Relaxed structures from a DFT study of Mo(NH2)F6 adsorbed on Mo/N-terminated β-Mo2N(001)

They can include metastable forms and reference structures, such as a clean host or a free molecule. Learned potentials proposed many of the starting structures, and made any amorphous part.

A slab (F6H2Mo73N37, net moment 1.4 μB), relaxed in rev-vdW-DF2 with the first 72 atoms held:
118
Lattice="12.0037 0 0 -3.0009 9.0027 0 0 0 27.5" pbc="T T F"
Mo 1.511 1.5 6
Mo 7.512 1.5 6
Mo -1.49 4.501 6
Mo 4.511 4.501 6
Mo 1.51 7.502 6
Mo 7.512 7.502 6
N 0.01 0 6.094
N 6.012 0 6.094
N 3.011 3.001 6.094
N 9.013 3.001 6.094
N 0.01 6.002 6.094
N 6.012 6.002 6.094
Mo 4.511 1.5 6.189
Mo 10.513 1.5 6.189
Mo 1.511 4.501 6.189
Mo 7.512 4.501 6.189
Mo -1.49 7.502 6.189
Mo 4.511 7.502 6.189
Mo 3.011 0 7.997
Mo 9.013 0 7.997
Mo 0.01 3.001 7.997
Mo 6.012 3.001 7.997
Mo 3.011 6.002 7.997
Mo 9.013 6.002 7.997
N 1.511 1.5 8.091
N 7.512 1.5 8.091
N -1.49 4.501 8.091
N 4.511 4.501 8.091
N 1.51 7.502 8.091
N 7.512 7.502 8.091
Mo 0.01 0 8.185
Mo 6.012 0 8.185
Mo 3.011 3.001 8.185
Mo 9.013 3.001 8.185
Mo 0.01 6.002 8.185
Mo 6.012 6.002 8.185
Mo 4.511 1.5 9.993
Mo 10.513 1.5 9.993
Mo 1.511 4.501 9.993
Mo 7.512 4.501 9.993
Mo -1.49 7.502 9.993
Mo 4.511 7.502 9.993
N 3.011 0 10.088
N 9.013 0 10.088
N 0.01 3.001 10.088
N 6.012 3.001 10.088
N 3.011 6.002 10.088
N 9.013 6.002 10.088
Mo 1.511 1.5 10.182
Mo 7.512 1.5 10.182
Mo -1.49 4.501 10.182
Mo 4.511 4.501 10.182
Mo 1.51 7.502 10.182
Mo 7.512 7.502 10.182
Mo 0.01 0 11.99
Mo 6.012 0 11.99
Mo 3.011 3.001 11.99
Mo 9.013 3.001 11.99
Mo 0.01 6.002 11.99
Mo 6.012 6.002 11.99
N 4.511 1.5 12.084
N 10.513 1.5 12.084
N 1.511 4.501 12.084
N 7.512 4.501 12.084
N -1.49 7.502 12.084
N 4.511 7.502 12.084
Mo 3.011 0 12.178
Mo 9.013 0 12.178
Mo 0.01 3.001 12.178
Mo 6.012 3.001 12.178
Mo 3.011 6.002 12.178
Mo 9.013 6.002 12.178
N 0.011 0.002 14.027
N 9.015 3.001 14.027
Mo 1.502 1.49 14.125
Mo 7.523 1.512 14.14
N 3.015 3.005 14.056
Mo -1.497 4.495 14.121
N 0.02 6.001 14.057
N 6.008 6.006 14.06
Mo 7.52 7.511 14.136
N 3.012 9.002 14.059
Mo 4.508 4.508 14.161
Mo 1.516 7.492 14.162
Mo 4.515 1.503 14.258
Mo 10.52 1.506 14.298
Mo 1.512 4.5 14.269
Mo 7.532 4.496 14.273
Mo -1.512 7.506 14.274
Mo 4.503 7.496 14.265
Mo 3.03 0.015 15.958
Mo 9.034 0.022 16.025
Mo 0.012 3.001 15.99
Mo 3.045 3.001 16.047
Mo 5.997 2.993 15.965
Mo 0.005 6.046 16.047
Mo 3.016 6.007 15.967
Mo 6.004 5.954 16.049
Mo 9.017 6.003 15.963
Mo 2.97 8.993 16.049
Mo 8.999 2.994 16.107
Mo -2.995 8.99 16.109
N 1.541 1.486 16.237
N -1.495 4.523 16.233
N 7.467 1.502 16.257
N 7.505 7.463 16.254
N 4.501 4.501 16.351
N 1.51 7.494 16.351
F 11.8 0.164 18.131
F -0.147 2.839 18.052
F 9.174 2.787 18.132
N 9.256 0.242 18.167
H 8.356 0.488 18.596
H 6.512 8.343 18.589
Mo 10.635 1.627 19.239
F 0.17 1.303 20.23
F 10.324 3.175 20.221
F 9.667 0.686 20.571

A slab (F6H2Mo73N37, net moment 1 μB), relaxed in rev-vdW-DF2 with the first 72 atoms held:
118
Lattice="12.0037 0 0 -3.0009 9.0027 0 0 0 27.5" pbc="T T F"
Mo 1.511 1.5 6
Mo 7.512 1.5 6
Mo -1.49 4.501 6
Mo 4.511 4.501 6
Mo 1.51 7.502 6
Mo 7.512 7.502 6
N 0.01 0 6.094
N 6.012 0 6.094
N 3.011 3.001 6.094
N 9.013 3.001 6.094
N 0.01 6.002 6.094
N 6.012 6.002 6.094
Mo 4.511 1.5 6.189
Mo 10.513 1.5 6.189
Mo 1.511 4.501 6.189
Mo 7.512 4.501 6.189
Mo -1.49 7.502 6.189
Mo 4.511 7.502 6.189
Mo 3.011 0 7.997
Mo 9.013 0 7.997
Mo 0.01 3.001 7.997
Mo 6.012 3.001 7.997
Mo 3.011 6.002 7.997
Mo 9.013 6.002 7.997
N 1.511 1.5 8.091
N 7.512 1.5 8.091
N -1.49 4.501 8.091
N 4.511 4.501 8.091
N 1.51 7.502 8.091
N 7.512 7.502 8.091
Mo 0.01 0 8.185
Mo 6.012 0 8.185
Mo 3.011 3.001 8.185
Mo 9.013 3.001 8.185
Mo 0.01 6.002 8.185
Mo 6.012 6.002 8.185
Mo 4.511 1.5 9.993
Mo 10.513 1.5 9.993
Mo 1.511 4.501 9.993
Mo 7.512 4.501 9.993
Mo -1.49 7.502 9.993
Mo 4.511 7.502 9.993
N 3.011 0 10.088
N 9.013 0 10.088
N 0.01 3.001 10.088
N 6.012 3.001 10.088
N 3.011 6.002 10.088
N 9.013 6.002 10.088
Mo 1.511 1.5 10.182
Mo 7.512 1.5 10.182
Mo -1.49 4.501 10.182
Mo 4.511 4.501 10.182
Mo 1.51 7.502 10.182
Mo 7.512 7.502 10.182
Mo 0.01 0 11.99
Mo 6.012 0 11.99
Mo 3.011 3.001 11.99
Mo 9.013 3.001 11.99
Mo 0.01 6.002 11.99
Mo 6.012 6.002 11.99
N 4.511 1.5 12.084
N 10.513 1.5 12.084
N 1.511 4.501 12.084
N 7.512 4.501 12.084
N -1.49 7.502 12.084
N 4.511 7.502 12.084
Mo 3.011 0 12.178
Mo 9.013 0 12.178
Mo 0.01 3.001 12.178
Mo 6.012 3.001 12.178
Mo 3.011 6.002 12.178
Mo 9.013 6.002 12.178
N 0.009 6.002 14.029
N -2.991 9.001 14.03
N 6.013 0.003 14.059
Mo 1.508 1.489 14.133
N 3.017 2.997 14.06
N 9.006 3.003 14.058
Mo -1.483 4.511 14.129
N 6.009 5.998 14.057
Mo 1.498 7.496 14.136
Mo 7.523 7.512 14.132
Mo 7.509 1.509 14.162
Mo 4.515 4.493 14.162
Mo 4.514 1.5 14.268
Mo 10.531 1.496 14.274
Mo 1.491 4.505 14.273
Mo 7.51 4.503 14.268
Mo -1.491 7.501 14.298
Mo 4.511 7.502 14.257
Mo 6.051 0.009 16.05
Mo 0.008 3 15.962
Mo 6.009 2.998 15.966
Mo 9.017 2.958 16.048
Mo 3.026 6.009 15.962
Mo 5.976 6.003 16.048
Mo 9.014 6.003 15.998
Mo -0.006 8.986 16.002
Mo 5.994 8.991 15.962
Mo 0.013 0.005 16.103
Mo 3.015 3.047 16.05
Mo 0.02 6.007 16.103
N 1.516 1.532 16.248
N -1.486 4.476 16.244
N 1.55 7.5 16.249
N 7.479 7.515 16.246
N 7.512 1.509 16.352
N 4.519 4.501 16.352
F 9.186 6.179 18.047
F -0.266 8.719 18.079
F -0.18 6.252 18.16
F -2.74 8.809 18.161
Mo -1.546 7.446 19.233
H 3.137 0.189 20.206
F -1.316 5.901 20.26
F 8.907 7.655 20.259
N -0.552 8.486 20.476
H -0.685 8.403 21.486

A slab (F6H2Mo73N37, net moment 1 μB), relaxed in rev-vdW-DF2 with the first 72 atoms held:
118
Lattice="12.0037 0 0 -3.0009 9.0027 0 0 0 27.5" pbc="T T F"
Mo 1.511 1.5 6
Mo 7.512 1.5 6
Mo -1.49 4.501 6
Mo 4.511 4.501 6
Mo 1.51 7.502 6
Mo 7.512 7.502 6
N 0.01 0 6.094
N 6.012 0 6.094
N 3.011 3.001 6.094
N 9.013 3.001 6.094
N 0.01 6.002 6.094
N 6.012 6.002 6.094
Mo 4.511 1.5 6.189
Mo 10.513 1.5 6.189
Mo 1.511 4.501 6.189
Mo 7.512 4.501 6.189
Mo -1.49 7.502 6.189
Mo 4.511 7.502 6.189
Mo 3.011 0 7.997
Mo 9.013 0 7.997
Mo 0.01 3.001 7.997
Mo 6.012 3.001 7.997
Mo 3.011 6.002 7.997
Mo 9.013 6.002 7.997
N 1.511 1.5 8.091
N 7.512 1.5 8.091
N -1.49 4.501 8.091
N 4.511 4.501 8.091
N 1.51 7.502 8.091
N 7.512 7.502 8.091
Mo 0.01 0 8.185
Mo 6.012 0 8.185
Mo 3.011 3.001 8.185
Mo 9.013 3.001 8.185
Mo 0.01 6.002 8.185
Mo 6.012 6.002 8.185
Mo 4.511 1.5 9.993
Mo 10.513 1.5 9.993
Mo 1.511 4.501 9.993
Mo 7.512 4.501 9.993
Mo -1.49 7.502 9.993
Mo 4.511 7.502 9.993
N 3.011 0 10.088
N 9.013 0 10.088
N 0.01 3.001 10.088
N 6.012 3.001 10.088
N 3.011 6.002 10.088
N 9.013 6.002 10.088
Mo 1.511 1.5 10.182
Mo 7.512 1.5 10.182
Mo -1.49 4.501 10.182
Mo 4.511 4.501 10.182
Mo 1.51 7.502 10.182
Mo 7.512 7.502 10.182
Mo 0.01 0 11.99
Mo 6.012 0 11.99
Mo 3.011 3.001 11.99
Mo 9.013 3.001 11.99
Mo 0.01 6.002 11.99
Mo 6.012 6.002 11.99
N 4.511 1.5 12.084
N 10.513 1.5 12.084
N 1.511 4.501 12.084
N 7.512 4.501 12.084
N -1.49 7.502 12.084
N 4.511 7.502 12.084
Mo 3.011 0 12.178
Mo 9.013 0 12.178
Mo 0.01 3.001 12.178
Mo 6.012 3.001 12.178
Mo 3.011 6.002 12.178
Mo 9.013 6.002 12.178
N 3.009 3.004 14.028
N 0.011 6 14.023
N 0.003 0.003 14.06
Mo 1.513 1.513 14.135
N 9.011 2.998 14.058
Mo -1.477 4.507 14.134
Mo 4.498 4.496 14.135
N 6.013 6.006 14.058
Mo 1.509 7.489 14.132
N 3.018 9 14.06
Mo 7.518 1.49 14.162
Mo 7.51 7.51 14.163
Mo 4.491 1.505 14.272
Mo 10.512 1.503 14.269
Mo 1.506 4.506 14.302
Mo 7.513 4.503 14.258
Mo -1.472 7.498 14.272
Mo 4.511 7.5 14.268
Mo 3.015 0.004 15.959
Mo 6.009 0.046 16.05
Mo 0.023 3.01 16.009
Mo 6.028 3.008 15.961
Mo 8.974 2.997 16.049
Mo 3.002 5.987 16.01
Mo 6.046 6.007 16.049
Mo 8.994 5.989 15.96
Mo 6.013 9.001 15.966
Mo 3.009 3.009 16.099
Mo -0.004 6.017 16.104
Mo 9.009 8.963 16.05
N 4.549 4.491 16.248
N 10.48 4.506 16.246
N 1.515 7.528 16.246
N 1.513 1.472 16.25
N 7.517 1.494 16.351
N 7.51 7.505 16.353
F 0.289 3.244 18.102
F 2.778 3.247 18.148
F 2.783 5.718 18.094
F 0.147 5.866 18.126
Mo 1.458 4.544 19.242
F 1.722 6.098 20.245
H 3.09 2.774 20.261
F -0.096 4.341 20.27
N 2.38 3.466 20.507
H 2.165 3.501 21.505

A slab (F6H2Mo73N37, net moment 0.8 μB), relaxed in rev-vdW-DF2 with the first 72 atoms held:
118
Lattice="12.0037 0 0 -3.0009 9.0027 0 0 0 27.5" pbc="T T F"
Mo 1.511 1.5 6
Mo 7.512 1.5 6
Mo -1.49 4.501 6
Mo 4.511 4.501 6
Mo 1.51 7.502 6
Mo 7.512 7.502 6
N 0.01 0 6.094
N 6.012 0 6.094
N 3.011 3.001 6.094
N 9.013 3.001 6.094
N 0.01 6.002 6.094
N 6.012 6.002 6.094
Mo 4.511 1.5 6.189
Mo 10.513 1.5 6.189
Mo 1.511 4.501 6.189
Mo 7.512 4.501 6.189
Mo -1.49 7.502 6.189
Mo 4.511 7.502 6.189
Mo 3.011 0 7.997
Mo 9.013 0 7.997
Mo 0.01 3.001 7.997
Mo 6.012 3.001 7.997
Mo 3.011 6.002 7.997
Mo 9.013 6.002 7.997
N 1.511 1.5 8.091
N 7.512 1.5 8.091
N -1.49 4.501 8.091
N 4.511 4.501 8.091
N 1.51 7.502 8.091
N 7.512 7.502 8.091
Mo 0.01 0 8.185
Mo 6.012 0 8.185
Mo 3.011 3.001 8.185
Mo 9.013 3.001 8.185
Mo 0.01 6.002 8.185
Mo 6.012 6.002 8.185
Mo 4.511 1.5 9.993
Mo 10.513 1.5 9.993
Mo 1.511 4.501 9.993
Mo 7.512 4.501 9.993
Mo -1.49 7.502 9.993
Mo 4.511 7.502 9.993
N 3.011 0 10.088
N 9.013 0 10.088
N 0.01 3.001 10.088
N 6.012 3.001 10.088
N 3.011 6.002 10.088
N 9.013 6.002 10.088
Mo 1.511 1.5 10.182
Mo 7.512 1.5 10.182
Mo -1.49 4.501 10.182
Mo 4.511 4.501 10.182
Mo 1.51 7.502 10.182
Mo 7.512 7.502 10.182
Mo 0.01 0 11.99
Mo 6.012 0 11.99
Mo 3.011 3.001 11.99
Mo 9.013 3.001 11.99
Mo 0.01 6.002 11.99
Mo 6.012 6.002 11.99
N 4.511 1.5 12.084
N 10.513 1.5 12.084
N 1.511 4.501 12.084
N 7.512 4.501 12.084
N -1.49 7.502 12.084
N 4.511 7.502 12.084
Mo 3.011 0 12.178
Mo 9.013 0 12.178
Mo 0.01 3.001 12.178
Mo 6.012 3.001 12.178
Mo 3.011 6.002 12.178
Mo 9.013 6.002 12.178
N 3.018 2.999 14.021
N 3.014 8.995 14.023
N 0.01 0.001 14.057
Mo 1.531 1.513 14.13
Mo 7.501 1.493 14.117
N 9.013 3.004 14.052
N 0.003 6.001 14.058
N 6.015 5.998 14.065
Mo 1.516 7.513 14.136
Mo -1.496 4.507 14.161
Mo 4.493 4.479 14.163
Mo 7.516 7.498 14.163
Mo 4.508 1.496 14.271
Mo 10.514 1.504 14.257
Mo 1.529 4.509 14.276
Mo 7.514 4.504 14.267
Mo -1.495 7.506 14.267
Mo 4.488 7.5 14.276
Mo 3.024 0.031 16.014
Mo 9.027 0.009 15.958
Mo -0.002 3 15.958
Mo 6.02 2.993 16.013
Mo 9.049 3.01 16.043
Mo 0.001 5.978 16.045
Mo 3.01 6.006 15.972
Mo 9.012 6.006 15.963
Mo 8.965 8.991 16.049
Mo 5.981 0.021 16.102
Mo 6.013 6.038 16.054
N 1.461 1.501 16.233
N 7.556 1.485 16.221
Mo 3.019 2.986 16.155
N -1.494 4.511 16.349
N 4.513 4.54 16.29
N 1.505 7.476 16.253
N 7.511 7.492 16.355
F 3.246 0.296 18.053
F 5.739 0.283 18.106
F 6.078 2.893 18.054
N 2.806 2.939 18.256
H 1.963 2.451 18.582
H 2.866 3.825 18.767
Mo 4.509 1.816 18.981
F 4.568 3.465 19.913
F 3.274 1.22 20.266
F 5.824 1.386 20.254

A slab (F6H2Mo73N37, net moment 0.8 μB), relaxed in rev-vdW-DF2 with the first 72 atoms held:
118
Lattice="12.0037 0 0 -3.0009 9.0027 0 0 0 27.5" pbc="T T F"
Mo 1.511 1.5 6
Mo 7.512 1.5 6
Mo -1.49 4.501 6
Mo 4.511 4.501 6
Mo 1.51 7.502 6
Mo 7.512 7.502 6
N 0.01 0 6.094
N 6.012 0 6.094
N 3.011 3.001 6.094
N 9.013 3.001 6.094
N 0.01 6.002 6.094
N 6.012 6.002 6.094
Mo 4.511 1.5 6.189
Mo 10.513 1.5 6.189
Mo 1.511 4.501 6.189
Mo 7.512 4.501 6.189
Mo -1.49 7.502 6.189
Mo 4.511 7.502 6.189
Mo 3.011 0 7.997
Mo 9.013 0 7.997
Mo 0.01 3.001 7.997
Mo 6.012 3.001 7.997
Mo 3.011 6.002 7.997
Mo 9.013 6.002 7.997
N 1.511 1.5 8.091
N 7.512 1.5 8.091
N -1.49 4.501 8.091
N 4.511 4.501 8.091
N 1.51 7.502 8.091
N 7.512 7.502 8.091
Mo 0.01 0 8.185
Mo 6.012 0 8.185
Mo 3.011 3.001 8.185
Mo 9.013 3.001 8.185
Mo 0.01 6.002 8.185
Mo 6.012 6.002 8.185
Mo 4.511 1.5 9.993
Mo 10.513 1.5 9.993
Mo 1.511 4.501 9.993
Mo 7.512 4.501 9.993
Mo -1.49 7.502 9.993
Mo 4.511 7.502 9.993
N 3.011 0 10.088
N 9.013 0 10.088
N 0.01 3.001 10.088
N 6.012 3.001 10.088
N 3.011 6.002 10.088
N 9.013 6.002 10.088
Mo 1.511 1.5 10.182
Mo 7.512 1.5 10.182
Mo -1.49 4.501 10.182
Mo 4.511 4.501 10.182
Mo 1.51 7.502 10.182
Mo 7.512 7.502 10.182
Mo 0.01 0 11.99
Mo 6.012 0 11.99
Mo 3.011 3.001 11.99
Mo 9.013 3.001 11.99
Mo 0.01 6.002 11.99
Mo 6.012 6.002 11.99
N 4.511 1.5 12.084
N 10.513 1.5 12.084
N 1.511 4.501 12.084
N 7.512 4.501 12.084
N -1.49 7.502 12.084
N 4.511 7.502 12.084
Mo 3.011 0 12.178
Mo 9.013 0 12.178
Mo 0.01 3.001 12.178
Mo 6.012 3.001 12.178
Mo 3.011 6.002 12.178
Mo 9.013 6.002 12.178
N 0.007 0.007 14.021
N 9.007 3.006 14.022
Mo 7.524 1.51 14.138
N 3.012 2.998 14.064
Mo -1.495 4.493 14.113
N 0.018 6 14.052
N 6.007 6.006 14.058
Mo 7.52 7.521 14.126
N 3.008 9 14.059
Mo 1.486 1.479 14.165
Mo 4.514 4.505 14.165
Mo 1.513 7.497 14.162
Mo 4.511 1.5 14.263
Mo 10.507 1.496 14.271
Mo 1.521 4.5 14.266
Mo 7.532 4.498 14.273
Mo -1.5 7.504 14.272
Mo 4.51 7.502 14.267
Mo 3.031 0.013 15.971
Mo 9.039 0.018 16.012
Mo 0.006 3.007 16.012
Mo 6.005 2.995 15.967
Mo 0.021 6.037 16.039
Mo 3.018 6.002 15.963
Mo 6.002 5.951 16.049
Mo 9.021 6.009 15.952
Mo 3.043 3.004 16.055
Mo 9.029 2.967 16.101
Mo 2.985 8.99 16.05
Mo 11.997 0.005 16.156
N -1.498 4.535 16.217
N 7.498 7.462 16.23
N 1.558 1.492 16.292
N 7.472 1.503 16.255
N 4.504 4.498 16.357
N 1.52 7.492 16.351
F 9.309 0.242 18.049
F 9.305 2.729 18.103
F -0.086 3.07 18.05
N 8.947 8.779 18.254
H 8.446 7.943 18.577
H -2.171 8.825 18.767
Mo 10.844 1.496 18.971
F 0.496 1.547 19.894
F 10.427 2.815 20.244
F 10.242 0.269 20.26
